Relaxed structures: Pm-3m HoTl(110) on P21 HfZrO4(10-2) [ferroelectric hafnia (210)]

3 cells of HoTl(110) on 1 of HfZrO4(10-2), with [1-10] along [010]; the film is strained by +1.5% and −4.1% in the plane and +0.7% along its normal. The learned potential PET-MAD placed the film on the substrate, for up to three pairs of terminations. DFT then relaxed up to 6 Å on each side of the interface, with the rest of the substrate held and the rest of the film rigid, and the same atoms of each slab alone.

The interface (16 Hf, 15 Ho, 64 O, 15 Tl and 16 Zr atoms), relaxed in r2SCAN+rVV10:
126
Lattice="5.0603 0 0 0 11.3616 0 0 0 44.8" pbc="T T F"
O 1.368 4.872 6.844
O 1.587 10.679 6.886
Zr 2.374 6.415 7.521
Hf 0.441 0.662 7.712
O 1.16 8.015 7.666
O 1.599 2.275 7.836
O 3.64 8.148 7.835
O 4.154 2.334 7.915
O 4.137 5.685 8.234
Zr 0.257 3.958 8.273
Hf 2.388 9.625 8.395
O 4.069 10.917 8.583
O 1.582 6.122 9.346
Hf 4.942 7.504 9.257
O 1.514 0.152 9.394
Zr 2.731 2.023 9.533
O 1.373 3.62 9.979
O 1.186 8.995 10.082
O 3.886 3.712 10.177
O 3.704 9.056 10.276
O 4.38 1.262 10.596
Zr 4.965 10.682 10.632
Hf 2.571 5.185 10.932
O 4.27 6.402 10.886
O 1.856 1.8 11.627
Hf 0.066 2.923 11.684
O 1.8 6.89 11.972
Zr 2.492 8.789 11.966
O 1.254 10.521 12.292
O 3.782 10.608 12.438
O 1.252 4.476 12.456
O 3.784 4.562 12.602
Zr 5.04 6.275 12.92
O 4.362 8.197 12.89
Hf 2.516 0.738 13.221
O 4.335 1.874 13.218
O 1.805 8.74 14.003
Hf 5.046 9.876 14
O 1.832 2.416 14.331
Zr 2.51 4.338 14.301
O 1.254 6.051 14.619
O 1.252 0.006 14.783
O 3.782 6.138 14.766
O 3.784 0.092 14.929
Zr 5.04 1.806 15.247
O 4.362 3.728 15.217
Hf 2.516 7.629 15.548
O 4.335 8.765 15.545
O 1.805 4.27 16.331
Hf 5.046 5.406 16.328
Zr 2.51 11.23 16.628
O 1.832 9.308 16.659
O 1.254 1.581 16.946
O 3.782 1.668 17.093
O 1.252 6.898 17.11
O 3.784 6.984 17.256
O 4.362 10.619 17.544
Zr 5.04 8.697 17.575
Hf 2.516 3.16 17.875
O 4.335 4.296 17.872
Hf 5.046 0.936 18.655
O 1.805 11.162 18.658
O 1.832 4.838 18.986
Zr 2.51 6.76 18.955
O 1.254 8.473 19.274
O 1.252 2.428 19.437
O 3.782 8.56 19.42
O 3.785 2.526 19.614
Zr 5.046 4.24 19.906
O 4.341 6.137 19.898
Hf 2.529 10.06 20.216
O 4.32 11.248 20.232
O 1.79 6.661 20.97
Hf 0.003 7.842 20.984
O 1.782 0.386 21.281
Zr 2.47 2.302 21.276
O 1.234 3.982 21.607
O 3.776 4.052 21.77
O 1.285 9.315 21.756
O 3.827 9.434 21.908
Zr 0.022 11.099 22.26
O 4.079 1.585 22.469
Hf 2.548 5.586 22.542
O 4.294 6.85 22.559
O 1.522 2.086 23.283
Hf 4.978 3.396 23.376
O 1.804 7.239 23.563
Zr 2.582 9.114 23.669
O 1.354 10.782 23.957
O 1.324 4.767 24.094
O 3.936 10.845 24.076
O 3.842 5.061 24.211
Hf 2.675 1.034 24.521
Zr 0.134 6.652 24.566
O 3.861 2.607 24.919
O 3.918 8.277 25.055
Ho 0.179 10.034 25.744
Ho 2.711 4.255 25.888
Ho 2.736 7.866 26.937
Tl 0.802 1.906 26.997
Tl 2.803 10.983 27.288
Tl 0.216 5.864 27.35
Ho 0.148 0.001 29.423
Ho 0.166 3.73 29.54
Tl 2.694 1.894 29.725
Tl 2.688 5.643 29.67
Ho 0.141 7.665 29.771
Tl 2.638 9.478 29.808
Ho 2.712 0.028 32.344
Tl 0.182 1.922 32.344
Ho 2.712 3.815 32.344
Tl 0.182 5.709 32.344
Ho 2.712 7.603 32.344
Tl 0.182 9.496 32.344
Ho 0.179 0.025 35.004
Ho 0.179 3.813 35.004
Ho 0.179 7.6 35.004
Tl 2.712 1.921 35.069
Tl 2.712 5.708 35.069
Tl 2.712 9.495 35.069
Ho 2.697 0.013 37.798
Tl 0.165 1.907 37.782
Ho 2.697 3.8 37.798
Tl 0.165 5.694 37.782
Ho 2.697 7.588 37.798
Tl 0.165 9.482 37.782

The strained slab of Pm-3m HoTl(110) alone (15 Ho and 15 Tl atoms), relaxed in r2SCAN+rVV10:
30
Lattice="5.0603 0 0 0 11.3616 0 0 0 24" pbc="T T F"
Ho 2.801 0.041 6.622
Tl 0.27 1.935 6.6
Ho 2.801 3.828 6.622
Tl 0.272 5.721 6.601
Ho 2.801 7.615 6.624
Tl 0.272 9.508 6.604
Ho 0.284 0.04 9.326
Tl 2.814 1.934 9.346
Ho 0.285 3.826 9.325
Tl 2.813 5.72 9.347
Ho 0.284 7.613 9.327
Tl 2.813 9.508 9.347
Ho 2.825 0.037 12.004
Tl 0.294 1.931 12.004
Ho 2.825 3.824 12.004
Tl 0.294 5.718 12.004
Ho 2.825 7.612 12.004
Tl 0.294 9.505 12.004
Ho 0.291 0.034 14.665
Tl 2.825 1.93 14.73
Ho 0.291 3.822 14.665
Tl 2.825 5.717 14.73
Ho 0.291 7.609 14.665
Tl 2.825 9.504 14.73
Tl 0.277 1.916 17.443
Tl 0.277 5.703 17.443
Tl 0.277 9.491 17.443
Ho 2.809 0.022 17.459
Ho 2.809 3.809 17.459
Ho 2.809 7.597 17.459
